Relaxed point defects in Ca4PBr5 (C2/m)

Each is one defect in a periodic cell, named by the atoms that it adds and removes. Nearby atoms may have rearranged, and its site needn't be the most stable one. Unless it was free, the lattice is the bulk crystal's, which may come from another functional.

Na in place of one Ca atom (Br25Ca19NaP5, atomic moments summing to 0.5 μB), relaxed in r2SCAN+rVV10:
50
Lattice="9.0446 -6.2723 -0.025 2.1196 8.3631 -7.9105 6.925 6.2723 7.8855" pbc="T T T"
Br 7.797 4.162 -6.728
Ca 10.732 4.153 -6.001
Ca 1.689 6.307 -5.992
Br 13.457 4.205 -5.164
Br 4.409 6.247 -5.143
Br 10.075 2.084 -3.961
Br 10.082 6.271 -3.972
Br 6.725 -0.013 -2.763
Br 6.718 8.372 -2.763
Br 6.722 4.163 -2.747
Ca 9.558 -4.201 -1.946
Ca 9.503 -0.027 -1.914
Ca 9.494 4.177 -1.898
Ca 9.5 8.382 -1.922
Br 12.411 -0.016 -1.216
Br 3.388 2.134 -1.236
Br 12.412 4.179 -1.236
Br 12.397 8.376 -1.236
Ca 6.326 6.273 -0.853
Ca 15.339 8.373 -0.898
Ca 6.325 10.477 -0.865
Ca 6.292 -2.095 -0.827
Ca 6.3 2.06 -0.819
P 9.038 -2.149 -0.028
P 9.046 2.063 -0.036
P 9.04 6.293 -0.037
P 9.038 10.511 -0.04
Ca 11.769 -2.16 0.801
Na 2.749 0.001 0.849
Ca 11.752 2.078 0.772
Ca 11.755 6.281 0.764
Ca 11.773 10.527 0.792
Br 14.709 6.274 1.131
Br 5.703 -0.016 1.171
Br 5.68 4.197 1.177
Br 5.669 8.376 1.153
Ca 8.585 4.175 1.826
Ca 8.586 8.388 1.837
Ca 8.555 -0.017 1.852
Br 11.356 -0.009 2.687
Br 11.369 4.183 2.68
Br 11.368 8.373 2.674
Br 7.987 2.095 3.912
Br 16.986 4.181 3.878
Br 8 6.278 3.891
Br 13.671 2.103 5.11
Br 4.639 4.193 5.13
Ca 7.448 4.211 5.968
Br 10.314 4.141 6.641
P 15.919 0.009 7.835
